Relaxed point defects in LuAuMg2O4 (P-3m1)

Each is one defect in a periodic cell, named by the atoms that it adds and removes. Nearby atoms may have rearranged, and its site needn't be the most stable one. Unless it was free, the lattice is the bulk crystal's, which may come from another functional.

One O vacancy (Au9Lu9Mg18O35, charge +1, atomic moments summing to 0.4 μB), loosely relaxed in r2SCAN:
71
Lattice="10.0444 0 0 5.0222 8.6987 0 0 0 11.1788" pbc="T T T"
Lu 3.349 0.002 0.007
Lu 6.7 0.001 0.007
Lu 5.025 2.898 0.022
Lu 6.698 5.805 0.024
Lu 10.047 5.804 0.005
Lu 13.393 5.806 0.022
O 3.331 1.947 1.094
O 6.718 1.947 1.094
O 5.023 4.834 1.103
O 8.368 4.811 1.09
O 11.723 4.812 1.091
O 6.674 7.743 1.092
O 10.046 7.734 1.11
O 13.417 7.745 1.094
Mg 3.352 1.936 3.053
Mg 6.702 1.937 3.054
Mg 5.026 4.837 3.064
Mg 8.375 4.835 3.052
Mg 11.722 4.837 3.051
Mg 6.7 7.739 3.053
Mg 10.048 7.737 3.075
Mg 13.398 7.739 3.053
Mg 10.05 1.939 3.272
O 3.347 0.006 3.529
O 6.704 0.006 3.529
O 1.686 2.909 3.54
O 5.027 2.9 3.517
O 8.368 2.908 3.54
O 6.704 5.806 3.514
O 10.048 5.798 3.528
O 13.393 5.806 3.516
O 5.026 8.698 3.539
Au 3.345 0.004 5.591
Au 6.703 0.005 5.591
Au 1.693 2.91 5.607
Au 5.024 2.893 5.577
Au 8.358 2.908 5.607
Au 6.707 5.807 5.573
Au 10.046 5.793 5.59
Au 13.387 5.806 5.575
Au 5.023 8.683 5.606
O 5.022 2.895 7.636
O 6.7 5.801 7.633
O 13.388 5.801 7.634
O 3.345 0.001 7.654
O 6.697 0.001 7.654
O 1.679 2.902 7.668
O 8.365 2.901 7.668
O 10.043 5.796 7.654
O 5.021 8.694 7.667
Mg 1.674 0.966 8.114
Mg 5.021 0.965 8.122
Mg 8.368 0.965 8.113
Mg 3.359 3.873 8.09
Mg 6.685 3.873 8.089
Mg 10.044 3.866 8.114
Mg 5.021 6.752 8.087
Mg 8.369 6.766 8.121
Mg 11.717 6.765 8.12
O 1.648 0.984 10.089
O 5.024 0.973 10.085
O 8.399 0.984 10.088
O 10.046 3.838 10.089
O 3.354 3.871 10.061
O 6.693 3.869 10.059
O 5.022 6.761 10.055
O 8.365 6.765 10.084
O 11.726 6.766 10.083
Lu 1.736 2.935 11.095
Lu 8.312 2.934 11.094
Lu 5.023 8.628 11.093

One Lu vacancy (Au9Lu8Mg18O36, charge -3), loosely relaxed in r2SCAN:
71
Lattice="10.0444 0 0 5.0222 8.6987 0 0 0 11.1788" pbc="T T T"
Lu 3.264 0.001 0
Lu 10.042 5.802 0
Lu 6.656 5.874 0.001
Lu 13.432 5.873 -0.001
O 3.361 1.942 1.145
O 6.682 1.939 1.146
O 5.021 4.821 1.144
O 8.373 4.833 1.076
O 11.714 4.835 1.076
O 10.044 7.732 1.076
O 10.045 2.2 1.203
O 6.921 7.605 1.203
O 13.166 7.605 1.201
Mg 10.049 1.942 3.047
Mg 8.369 4.834 2.981
Mg 11.724 4.835 2.98
Mg 6.705 7.735 3.047
Mg 10.047 7.739 2.981
Mg 13.392 7.734 3.044
Mg 3.355 1.939 3.053
Mg 6.696 1.938 3.054
Mg 5.024 4.834 3.052
O 0.003 0.004 3.548
O 10.046 5.802 3.499
O 3.371 0.013 3.555
O 6.68 0.01 3.552
O 1.695 2.916 3.554
O 5.025 2.904 3.574
O 8.357 2.914 3.553
O 3.348 5.784 3.553
O 6.7 5.783 3.554
Au 10.041 5.802 5.547
Au 0 0.001 5.584
Au 3.373 0.006 5.586
Au 6.671 0.001 5.583
Au 5.022 2.904 5.622
Au 8.358 2.921 5.584
Au 11.731 2.923 5.585
Au 6.708 5.78 5.584
Au 13.376 5.781 5.583
O 10.04 0.001 7.62
O 8.364 2.92 7.616
O 11.717 2.92 7.617
O 6.708 5.789 7.616
O 10.038 5.799 7.595
O 13.369 5.788 7.615
O 8.384 8.693 7.617
O 11.694 8.691 7.615
O 5.018 2.902 7.67
Mg 1.672 0.97 8.126
Mg 8.36 0.968 8.123
Mg 10.04 3.869 8.117
Mg 5.015 6.761 8.123
Mg 8.368 6.765 8.114
Mg 11.708 6.764 8.115
Mg 5.017 0.965 8.189
Mg 3.34 3.868 8.188
Mg 6.695 3.869 8.188
O 1.899 1.099 9.97
O 8.142 1.097 9.967
O 10.044 3.879 10.026
O 5.021 6.502 9.966
O 8.38 6.761 10.023
O 11.705 6.76 10.024
O 5.02 0.969 10.094
O 3.351 3.868 10.094
O 6.692 3.869 10.094
Lu 6.777 0.001 11.176
Lu 1.637 2.83 11.176
Lu 8.406 2.827 11.175
Lu 5.023 2.901 11.171

One Au vacancy (Au8Lu9Mg18O36, charge -1), relaxed in r2SCAN:
71
Lattice="10.0444 0 0 5.0222 8.6987 0 0 0 11.1788" pbc="T T T"
Lu -0.001 0 0.002
Lu 5.024 2.901 0.007
O 3.352 1.936 1.115
O 6.694 1.935 1.116
O 10.046 1.963 1.088
O 5.022 4.83 1.117
O 8.375 4.837 1.101
O 11.715 4.836 1.101
O 6.722 7.719 1.089
O 10.045 7.726 1.101
O 13.367 7.717 1.089
Mg 11.719 4.834 3.049
Mg 10.046 7.731 3.049
Mg 3.342 1.929 3.065
Mg 6.71 1.927 3.066
Mg 10.048 1.873 3.066
Mg 5.025 4.846 3.068
Mg 8.375 4.835 3.05
Mg 6.646 7.766 3.066
Mg 13.448 7.764 3.065
O 0.002 0.001 3.409
O 5.026 2.9 3.53
O 8.378 2.906 3.535
O 11.719 2.906 3.533
O 6.707 5.802 3.534
O 10.047 5.8 3.529
O 13.386 5.801 3.533
O 8.376 8.694 3.534
O 11.717 8.69 3.533
Au 3.346 0.011 5.589
Au 1.678 2.898 5.588
Au 5.019 2.901 5.587
Au 8.369 2.897 5.587
Au 6.694 5.806 5.587
Au 10.045 5.803 5.586
Au 13.384 5.807 5.587
Au 11.715 8.695 5.588
O 3.351 0.009 7.644
O 6.693 0.005 7.642
O 1.683 2.897 7.642
O 5.022 2.899 7.643
O 8.363 2.897 7.639
O 3.351 5.794 7.641
O 6.691 5.794 7.639
O 10.044 5.798 7.643
O 0 0.001 7.756
Mg 1.619 0.935 8.111
Mg 8.423 0.934 8.108
Mg 5.022 0.969 8.125
Mg 3.35 3.865 8.125
Mg 6.694 3.865 8.123
Mg 10.045 3.853 8.108
Mg 5.02 6.829 8.107
Mg 8.359 6.772 8.108
Mg 11.727 6.77 8.11
O 1.698 0.98 10.088
O 5.023 0.974 10.073
O 8.347 0.98 10.087
O 3.355 3.864 10.073
O 6.692 3.864 10.071
O 10.045 3.87 10.059
O 5.022 6.741 10.085
O 8.373 6.765 10.059
O 11.716 6.765 10.06
Lu 3.346 0.002 11.177
Lu 6.701 0.001 11.177
Lu 1.673 2.897 11.176
Lu 8.372 2.896 11.176
Lu 3.352 5.803 11.175
Lu 6.692 5.803 11.175
Lu 10.046 5.8 11.167

One interstitial O atom (Au9Lu9Mg18O37, charge -1, atomic moments summing to 0.9 μB), loosely relaxed in r2SCAN:
73
Lattice="10.0444 0 0 5.0222 8.6987 0 0 0 11.1788" pbc="T T T"
Lu 10.03 5.782 0.005
Lu 15.056 8.69 0.063
Lu 3.272 0.012 0.16
Lu 1.649 2.819 0.166
O 6.674 1.953 1.031
O 5.031 4.798 1.033
O 8.328 4.802 1.036
O 9.771 1.963 1.07
O 3.617 2.055 1.125
O 11.702 4.82 1.142
O 6.611 7.484 1.061
O 10.031 7.713 1.135
O 13.363 7.709 1.108
O 1.855 1.119 1.73
Mg 10.168 1.931 2.977
Mg 6.728 1.972 2.984
Mg 8.373 4.843 2.992
Mg 5.068 4.853 2.987
Mg 6.744 7.862 2.964
Mg 3.317 1.928 3.071
Mg 11.743 4.893 3.085
Mg 10.098 7.737 3.079
Mg 13.417 7.754 3.05
O 6.733 0.037 3.517
O 10.045 0.01 3.533
O 5.045 2.921 3.543
O 8.425 2.909 3.515
O 3.396 5.824 3.519
O 10.043 5.808 3.531
O 6.725 5.858 3.512
O 11.747 3.013 3.61
O 8.469 8.684 3.594
Au 0.008 0.006 5.578
Au 6.705 0.017 5.573
Au 5.012 2.897 5.583
Au 8.406 2.895 5.559
Au 11.714 2.941 5.635
Au 3.368 5.8 5.575
Au 6.707 5.838 5.556
Au 10.022 5.791 5.588
Au 8.398 8.68 5.623
O 4.984 2.876 7.648
O 8.386 2.882 7.626
O 6.691 5.816 7.625
O 13.374 5.783 7.634
O 5.025 8.696 7.63
O 11.697 8.685 7.631
O 11.701 2.874 7.674
O 10.026 5.786 7.65
O 8.341 8.692 7.665
Mg 6.686 3.857 7.973
Mg 4.992 0.936 8.131
Mg 8.364 0.94 8.092
Mg 3.309 3.851 8.138
Mg 10.051 3.852 8.141
Mg 5 6.768 8.095
Mg 8.364 6.774 8.139
Mg 11.702 6.753 8.124
Mg 1.661 0.956 8.171
O 6.678 3.847 9.909
O 8.35 0.9 10.028
O 4.96 6.773 10.033
O 4.968 0.901 10.071
O 1.661 0.955 10.11
O 3.268 3.84 10.079
O 10.083 3.849 10.083
O 11.696 6.748 10.069
O 8.383 6.797 10.081
Lu 5.045 2.909 11.011
Lu 8.332 2.891 11.037
Lu 6.674 5.761 11.041
Lu 13.373 5.774 11.176
Lu 11.693 8.691 11.175

One interstitial Lu atom (Au9Lu10Mg18O36, charge +3), loosely relaxed in r2SCAN:
73
Lattice="10.0444 0 0 5.0222 8.6987 0 0 0 11.1788" pbc="T T T"
Lu 6.682 0.009 0.002
Lu 10.028 5.807 0.002
Lu 5.006 2.921 0.067
Lu 6.667 5.8 0.056
Lu 13.377 5.814 0.055
O 10.074 1.918 0.81
O 11.692 4.729 1.036
O 13.468 7.808 1.042
O 6.706 1.944 1.094
O 8.361 4.817 1.09
O 10.008 7.752 1.081
O 3.178 1.909 1.205
O 5.002 4.847 1.153
O 6.626 7.903 1.199
Lu 1.36 1.158 2.117
Mg 6.823 1.902 3.022
Mg 8.458 4.736 3.02
Mg 11.743 4.788 2.986
Mg 10.08 7.708 3.025
Mg 13.445 7.742 2.99
Mg 5.053 4.818 3.08
Mg 3.649 1.966 3.238
Mg 6.811 7.461 3.224
O 3.308 0.021 3.486
O 3.366 5.793 3.478
O 10.085 5.766 3.481
O 11.762 8.677 3.485
O 0.142 0.015 3.621
O 1.747 2.777 3.626
O 5.226 2.93 3.572
O 8.409 2.875 3.64
O 6.774 5.615 3.565
Mg 9.968 1.99 4.357
Au 10.065 5.81 5.533
Au 13.375 5.814 5.536
Au 11.709 8.667 5.537
Au 5.094 2.923 5.623
Au 6.721 5.738 5.613
Au 8.373 8.689 5.561
Au 1.906 2.974 5.706
Au 8.127 3.018 5.694
Au 5.064 8.485 5.698
O 5.017 2.912 7.65
O 6.687 5.802 7.644
O 10.03 5.839 7.576
O 13.363 5.816 7.582
O 8.384 8.69 7.6
O 11.667 8.685 7.58
O 8.28 2.942 7.709
O 11.742 2.95 7.735
O 15.029 8.66 7.727
Mg 1.69 0.955 8.023
Mg 8.284 0.978 8.025
Mg 9.986 3.922 8.018
Mg 5.017 0.98 8.115
Mg 3.399 3.925 8.12
Mg 4.998 6.697 8.111
Mg 8.36 6.761 8.113
Mg 11.697 6.772 8.119
Mg 6.635 3.904 8.209
O 1.709 0.945 9.966
O 8.262 0.995 9.964
O 9.961 3.945 9.96
O 5.019 6.671 10.044
O 5.002 1.016 10.079
O 3.431 3.918 10.052
O 6.613 3.913 10.13
O 8.319 6.761 10.077
O 11.715 6.767 10.081
Lu 11.688 3 10.77
Lu 14.963 8.669 10.78
Lu 8.4 8.682 11.045
Lu 8.318 2.926 11.099

One interstitial Lu atom (Au9Lu10Mg18O36, charge +2, atomic moments summing to 0.8 μB), loosely relaxed in r2SCAN:
73
Lattice="10.0444 0 0 5.0222 8.6987 0 0 0 11.1788" pbc="T T T"
Lu 10.014 5.785 0.024
Lu 11.692 8.692 0.011
Lu 4.973 2.902 0.104
Lu 6.649 5.797 0.067
Lu 13.36 5.782 0.055
O 10.066 1.923 0.682
O 11.681 4.7 0.967
O 13.463 7.796 1.042
O 6.705 1.926 1.108
O 8.332 4.803 1.11
O 10.011 7.737 1.095
O 3.195 1.868 1.169
O 4.991 4.842 1.174
O 6.614 7.876 1.196
Lu 1.31 1.204 2.036
Mg 11.745 4.771 2.923
Mg 6.856 1.898 3.034
Mg 8.46 4.734 3.034
Mg 10.08 7.724 3.034
Mg 13.471 7.755 2.993
Mg 5.059 4.823 3.098
Mg 3.591 2.012 3.239
Mg 6.815 7.503 3.207
O 1.691 2.813 3.408
O 3.325 0.041 3.495
O 3.362 5.798 3.469
O 10.097 5.768 3.464
O 11.776 8.671 3.49
O 0.159 0.041 3.6
O 5.239 2.918 3.562
O 6.781 5.644 3.564
O 8.468 2.86 3.654
Mg 10.172 2.192 4.436
Au 10.069 5.799 5.519
Au 13.358 5.812 5.534
Au 11.698 8.653 5.54
Au 3.335 0.022 5.571
Au 5.163 2.92 5.628
Au 6.731 5.748 5.613
Au 8.145 2.971 5.697
Au 5.04 8.559 5.664
Au 2.332 3.02 5.776
O 6.688 5.804 7.645
O 10.014 5.839 7.562
O 13.356 5.813 7.587
O 8.376 8.693 7.616
O 11.646 8.669 7.582
O 5.041 2.91 7.663
O 8.253 2.93 7.715
O 15.008 8.66 7.705
Mg 1.673 0.969 8.021
Mg 8.264 0.969 8.022
Mg 9.961 3.921 8.021
Mg 5.008 0.979 8.135
Mg 3.38 3.905 8.137
Mg 4.993 6.699 8.095
Mg 8.355 6.766 8.132
Mg 11.684 6.756 8.127
O 11.668 2.943 8.16
Mg 6.633 3.914 8.236
O 1.703 0.835 9.971
O 8.228 0.971 9.954
O 9.845 4.001 9.96
O 5.005 6.649 10.03
O 4.996 1.003 10.092
O 3.472 3.922 10.07
O 8.307 6.742 10.091
O 11.7 6.758 10.083
O 6.585 3.905 10.151
Lu 11.639 2.974 10.538
Lu 14.938 8.647 10.758
Lu 8.294 2.921 11.092
Lu 8.391 8.665 11.07

One interstitial Mg atom (Au9Lu9Mg19O36, charge +2), loosely relaxed in r2SCAN:
73
Lattice="10.0444 0 0 5.0222 8.6987 0 0 0 11.1788" pbc="T T T"
Lu 5.024 2.898 0.04
Lu 8.37 2.899 0.045
Lu 6.696 5.8 0.038
Lu 10.046 5.808 0.001
Lu 13.39 5.807 0.003
Lu 11.716 8.693 0.002
O 6.696 1.921 1.12
O 5.013 4.838 1.118
O 8.379 4.84 1.12
O 11.717 4.801 1.074
O 10.015 7.75 1.081
O 13.421 7.752 1.079
O 3.232 1.866 1.208
O 10.161 1.865 1.207
O 6.697 7.871 1.207
Mg 1.673 0.972 2.077
Mg 11.721 4.81 3.028
Mg 10.028 7.742 3.033
Mg 13.417 7.745 3.032
Mg 6.698 1.921 3.059
Mg 5.015 4.838 3.059
Mg 8.382 4.839 3.062
Mg 6.702 7.513 3.245
Mg 3.542 2.041 3.256
Mg 9.857 2.044 3.266
O 0.12 0.066 3.466
O 3.237 0.065 3.466
O 1.677 2.766 3.466
O 10.051 5.8 3.512
O 13.39 5.801 3.508
O 11.721 8.693 3.509
O 5.139 2.966 3.59
O 8.256 2.965 3.587
O 6.697 5.669 3.587
Au 0.044 0.022 5.558
Au 3.308 0.02 5.558
Au 1.673 2.856 5.558
Au 5.093 2.94 5.647
Au 8.296 2.935 5.643
Au 6.692 5.725 5.642
Au 10.06 5.806 5.571
Au 13.382 5.804 5.567
Au 11.719 8.686 5.568
O 11.716 2.909 7.613
O 10.046 5.801 7.625
O 13.386 5.8 7.621
O 8.375 8.694 7.612
O 11.716 8.694 7.621
O 15.056 8.694 7.612
O 5.035 2.908 7.683
O 8.353 2.907 7.679
O 6.693 5.783 7.679
Mg 1.671 0.965 8.069
Mg 5.032 0.969 8.093
Mg 8.354 0.97 8.094
Mg 3.355 3.875 8.094
Mg 10.031 3.874 8.095
Mg 5.016 6.752 8.092
Mg 8.37 6.752 8.092
Mg 11.716 6.765 8.107
Mg 6.694 3.866 8.194
O 1.675 0.966 10.035
O 5.032 0.999 10.062
O 8.359 0.998 10.064
O 3.38 3.861 10.064
O 6.698 3.867 10.147
O 10.012 3.86 10.064
O 5.045 6.742 10.06
O 8.346 6.744 10.061
O 11.72 6.767 10.069
Lu 11.718 2.949 11.021
Lu 8.417 8.672 11.021
Lu 15.021 8.672 11.019

One interstitial Mg atom (Au9Lu9Mg19O36, charge +1, atomic moments summing to 0.8 μB), loosely relaxed in r2SCAN:
73
Lattice="10.0444 0 0 5.0222 8.6987 0 0 0 11.1788" pbc="T T T"
Lu 10.049 5.8 0.004
Lu 13.391 5.804 0.005
Lu 11.722 8.694 0.004
Lu 5.019 2.899 0.058
Lu 8.374 2.896 0.057
Lu 6.692 5.802 0.057
O 6.696 1.918 1.129
O 5.009 4.84 1.132
O 8.382 4.841 1.131
O 11.719 4.81 1.064
O 10.024 7.744 1.064
O 13.414 7.745 1.067
O 3.241 1.872 1.167
O 10.153 1.87 1.164
O 6.697 7.86 1.166
Mg 1.675 0.971 2.038
Mg 11.72 4.799 3.018
Mg 10.014 7.753 3.019
Mg 13.427 7.755 3.021
Mg 6.697 1.918 3.067
Mg 5.008 4.842 3.069
Mg 8.385 4.843 3.07
Mg 3.52 2.036 3.272
Mg 9.874 2.037 3.267
Mg 6.697 7.536 3.262
O 0.111 0.066 3.375
O 3.241 0.063 3.377
O 1.674 2.78 3.37
O 10.056 5.808 3.507
O 13.383 5.808 3.505
O 11.719 8.689 3.504
O 5.132 2.964 3.58
O 8.262 2.963 3.576
O 6.696 5.678 3.576
Au 0.112 0.074 5.576
Au 3.242 0.066 5.576
Au 1.673 2.771 5.581
Au 5.085 2.933 5.645
Au 8.307 2.925 5.64
Au 6.687 5.732 5.637
Au 10.062 5.808 5.568
Au 13.379 5.806 5.565
Au 11.719 8.684 5.564
O 10.045 5.798 7.623
O 13.389 5.797 7.621
O 11.717 8.693 7.621
O 5.043 2.909 7.686
O 8.348 2.907 7.681
O 11.717 2.921 7.723
O 6.694 5.773 7.679
O 8.388 8.683 7.711
O 15.049 8.685 7.712
Mg 1.673 0.965 8.077
Mg 5.034 0.97 8.101
Mg 8.356 0.97 8.099
Mg 3.36 3.872 8.103
Mg 10.028 3.871 8.101
Mg 5.019 6.748 8.099
Mg 8.368 6.747 8.101
Mg 11.717 6.762 8.1
Mg 6.696 3.864 8.208
O 1.674 0.966 10.048
O 5.05 1.007 10.069
O 8.344 1.007 10.066
O 3.398 3.871 10.07
O 9.994 3.869 10.068
O 5.043 6.723 10.066
O 8.347 6.723 10.068
O 11.72 6.766 10.06
O 6.698 3.868 10.159
Lu 11.718 2.955 11.004
Lu 8.418 8.672 11.007
Lu 15.017 8.67 11.005

O in place of one Lu atom (Au9Lu8Mg18O37, charge -1), loosely relaxed in r2SCAN:
72
Lattice="10.0444 0 0 5.0222 8.6987 0 0 0 11.1788" pbc="T T T"
Lu 1.6 2.77 0.008
Lu 5.02 2.87 0.009
Lu 8.396 2.851 0.041
Lu 10.012 5.779 0.016
Lu 8.273 8.682 0.018
Lu 6.685 5.847 0.109
O 3.356 1.932 1.137
O 6.683 1.868 1.108
O 4.964 4.824 1.126
O 8.351 4.824 1.126
O 11.729 4.853 1.099
O 10.124 7.729 1.071
O 13.5 7.697 1.071
O 10.018 2.175 1.218
O 6.948 7.588 1.259
Mg 6.72 1.917 3.038
Mg 11.737 4.843 3.029
Mg 10.09 7.734 2.996
Mg 3.378 1.938 3.062
Mg 10.083 1.973 3.08
Mg 5.031 4.828 3.061
Mg 8.375 4.832 3.054
Mg 6.777 7.735 3.118
Mg 13.523 7.772 3.117
O 5.058 2.898 3.546
O 3.369 5.838 3.52
O 10.058 5.804 3.515
O 11.8 8.669 3.487
O 0.09 0.037 3.57
O 3.438 0.019 3.566
O 1.73 2.93 3.56
O 8.365 2.901 3.558
O 6.695 5.778 3.597
Au 11.74 8.667 5.547
Au 0.042 0.026 5.609
Au 1.692 2.928 5.596
Au 5.048 2.901 5.6
Au 8.34 2.926 5.593
Au 6.66 5.782 5.641
Au 10.027 5.8 5.569
Au 13.395 5.813 5.584
Au 8.427 8.697 5.6
O 8.34 2.941 7.632
O 11.695 2.913 7.632
O 10.007 5.792 7.62
O 13.38 5.794 7.644
O 8.366 8.679 7.635
O 11.693 8.678 7.598
O 10.028 0.023 7.651
O 5.022 2.895 7.651
O 6.644 5.81 7.695
Mg 8.345 0.993 8.044
Mg 1.672 0.971 8.14
Mg 5 0.96 8.129
Mg 3.333 3.841 8.121
Mg 10.023 3.866 8.138
Mg 11.682 6.745 8.091
Mg 4.985 6.812 8.121
Mg 8.341 6.758 8.148
Mg 6.676 3.874 8.197
O 8.139 1.14 9.93
O 1.869 1.048 10.002
O 11.698 6.721 10.031
O 5.021 0.952 10.06
O 3.357 3.839 10.054
O 6.663 3.905 10.124
O 10.034 3.865 10.064
O 4.991 6.695 10.09
O 8.347 6.736 10.074
Lu 6.679 0.007 11.042
O 14.118 8.076 10.985
Lu 3.291 5.674 11.107

O in place of one Lu atom (Au9Lu8Mg18O37, charge -3), loosely relaxed in r2SCAN:
72
Lattice="10.0444 0 0 5.0222 8.6987 0 0 0 11.1788" pbc="T T T"
O 11.683 4.736 1.038
O 9.943 7.738 1.037
O 3.353 1.926 1.121
O 6.671 1.916 1.141
O 5.002 4.816 1.139
O 8.375 4.826 1.066
O 13.7 7.916 1.083
O 10.035 2.151 1.177
O 6.872 7.614 1.166
O 12.424 7.164 1.491
Mg 11.818 4.898 2.937
Mg 10.155 7.777 2.935
Mg 3.399 1.956 3.03
Mg 6.749 1.987 3.05
Mg 10.108 1.978 3.032
Mg 5.102 4.846 3.048
Mg 8.448 4.871 2.971
Mg 6.769 7.759 3.023
Mg 13.472 7.774 3.073
O 3.446 0.025 3.523
O 1.753 2.964 3.526
O 8.415 2.952 3.538
O 6.771 5.807 3.532
O 10.129 5.842 3.475
O 0.083 0.043 3.564
O 6.764 0.084 3.568
O 5.068 2.922 3.563
O 3.46 5.808 3.565
Au 10.091 5.825 5.525
Au 0.049 0.025 5.594
Au 3.434 0.014 5.556
Au 6.711 0.041 5.589
Au 5.048 2.915 5.613
Au 8.389 2.949 5.573
Au 1.73 2.964 5.558
Au 3.39 5.79 5.587
Au 6.753 5.791 5.566
O 0.007 0.006 7.626
O 8.373 2.928 7.606
O 11.736 2.938 7.592
O 6.724 5.794 7.6
O 10.057 5.805 7.578
O 13.382 5.796 7.615
O 8.412 8.695 7.59
O 11.708 8.696 7.617
O 5.031 2.908 7.666
Mg 1.696 0.98 8.068
Mg 8.372 0.978 8.115
Mg 10.052 3.875 8.099
Mg 5.032 6.765 8.112
Mg 8.385 6.768 8.094
Mg 11.724 6.771 8.098
Mg 5.034 0.971 8.175
Mg 3.357 3.88 8.178
Mg 6.706 3.879 8.19
O 1.891 1.087 9.91
O 5.01 6.44 9.943
O 8.106 1.097 9.952
O 10.027 3.866 10.009
O 8.37 6.741 10.003
O 11.722 6.761 10.009
O 5.037 0.954 10.086
O 3.349 3.882 10.089
O 6.684 3.853 10.097
Lu 1.622 2.788 11.144
Lu 8.248 8.694 11.141
Lu 8.4 2.811 11.168
Lu 5.01 2.888 11.168
Lu 3.366 5.829 11.158
Lu 10.043 5.792 11.171
Lu 6.651 5.864 11.171
Lu 11.762 8.691 11.157

O in place of one Lu atom (Au9Lu8Mg18O37, charge -5), loosely relaxed in r2SCAN:
72
Lattice="10.0444 0 0 5.0222 8.6987 0 0 0 11.1788" pbc="T T T"
Lu 10.035 5.795 0.338
O 8.187 4.728 1.041
O 11.852 4.655 1.041
O 9.957 7.934 1.042
O 3.343 1.928 1.115
O 6.666 1.93 1.121
O 5.008 4.803 1.124
O 13.667 7.894 1.09
O 10.018 2.136 1.181
O 6.861 7.607 1.181
O 12.391 7.148 1.52
O 10.044 5.8 2.64
Mg 8.419 4.859 2.943
Mg 3.391 1.956 3.022
Mg 6.751 2 3.023
Mg 10.103 1.997 3.036
Mg 5.114 4.842 3.025
Mg 11.775 4.953 2.969
Mg 10.174 7.72 2.966
Mg 6.781 7.751 3.036
Mg 13.459 7.77 3.09
O 3.443 0.029 3.537
O 5.067 2.923 3.537
O 1.748 2.964 3.533
O 8.408 2.951 3.55
O 3.52 5.815 3.549
O 0.086 0.049 3.552
O 6.789 0.131 3.551
O 6.763 5.806 3.551
Au 10.598 6.076 5.394
Au 0.045 0.022 5.583
Au 6.724 0.071 5.595
Au 5.045 2.909 5.589
Au 8.41 2.96 5.588
Au 11.722 2.989 5.573
Au 3.445 5.787 5.594
Au 6.777 5.799 5.589
Au 8.456 8.656 5.577
O 5.019 2.893 7.639
O 8.387 2.915 7.626
O 11.702 2.932 7.617
O 6.724 5.798 7.626
O 13.381 5.791 7.641
O 5.025 8.696 7.619
O 8.394 8.663 7.619
O 11.708 8.679 7.642
O 10.011 5.775 7.832
Mg 1.69 0.973 8.062
Mg 8.362 0.962 8.105
Mg 5.021 6.754 8.105
Mg 5.028 0.95 8.153
Mg 3.34 3.871 8.153
Mg 6.704 3.866 8.152
Mg 10.038 3.917 8.195
Mg 8.416 6.728 8.195
Mg 11.651 6.718 8.152
O 1.88 1.085 9.903
O 8.11 1.085 9.94
O 4.997 6.484 9.94
O 6.652 3.839 10.047
O 5.024 0.975 10.053
O 3.357 3.861 10.054
O 10.024 3.88 10.115
O 8.371 6.739 10.114
O 11.71 6.754 10.09
Lu 8.392 2.816 11.143
Lu 11.648 2.794 11.145
Lu 5.003 2.888 11.149
Lu 3.362 5.817 11.147
Lu 6.631 5.858 11.142
Lu 8.247 8.687 11.143
Lu 11.738 8.691 11.146

O in place of one Lu atom (Au9Lu8Mg18O37, charge -2, atomic moments summing to 0.9 μB), loosely relaxed in r2SCAN:
72
Lattice="10.0444 0 0 5.0222 8.6987 0 0 0 11.1788" pbc="T T T"
Lu 5.037 2.906 -0.001
Lu 8.434 2.858 0.013
Lu 10.051 5.799 0.005
Lu 6.689 5.871 0.014
O 13.932 8.032 0.414
O 6.707 1.906 1.122
O 3.381 1.951 1.138
O 8.381 4.839 1.083
O 5.005 4.851 1.125
O 11.755 4.851 1.064
O 10.082 7.751 1.062
O 10.061 2.22 1.207
O 6.949 7.605 1.201
O 13.013 7.524 1.428
Mg 6.701 1.934 3.04
Mg 5.029 4.832 3.042
Mg 8.38 4.833 2.995
Mg 11.728 4.821 2.977
Mg 6.726 7.735 3.047
Mg 10.043 7.741 2.975
Mg 3.365 1.939 3.051
Mg 10.064 1.952 3.051
Mg 13.404 7.737 3.329
O 0.031 0.013 3.55
O 8.361 2.906 3.538
O 6.702 5.783 3.535
O 10.06 5.805 3.488
O 3.38 0.016 3.554
O 6.668 0.014 3.571
O 1.708 2.913 3.555
O 5.039 2.905 3.551
O 3.35 5.765 3.567
Au 10.051 5.798 5.538
Au 0.042 0.018 5.591
Au 3.38 0.007 5.586
Au 6.641 0.005 5.603
Au 1.699 2.918 5.587
Au 5.043 2.909 5.604
Au 8.363 2.926 5.571
Au 3.326 5.743 5.6
Au 6.725 5.775 5.568
O 0.013 0.001 7.626
O 1.682 2.915 7.619
O 8.376 2.93 7.603
O 6.732 5.784 7.6
O 10.046 5.796 7.589
O 13.374 5.781 7.629
O 8.392 8.693 7.619
O 11.698 8.687 7.632
O 5.04 2.908 7.655
Mg 1.689 0.97 8.127
Mg 8.373 0.98 8.059
Mg 10.051 3.87 8.114
Mg 5.039 6.752 8.056
Mg 8.382 6.765 8.114
Mg 11.708 6.755 8.101
Mg 5.018 0.976 8.161
Mg 3.356 3.853 8.165
Mg 6.712 3.873 8.195
O 8.108 1.168 9.908
O 5.062 6.419 9.904
O 1.898 1.094 9.975
O 10.061 3.887 10.029
O 8.397 6.766 10.03
O 11.719 6.762 10.023
O 5.041 0.979 10.076
O 3.366 3.873 10.079
O 6.712 3.871 10.11
Lu 6.732 0.025 11.081
Lu 3.388 5.813 11.09
Lu 3.27 0.012 11.175
Lu 1.644 2.821 11.175
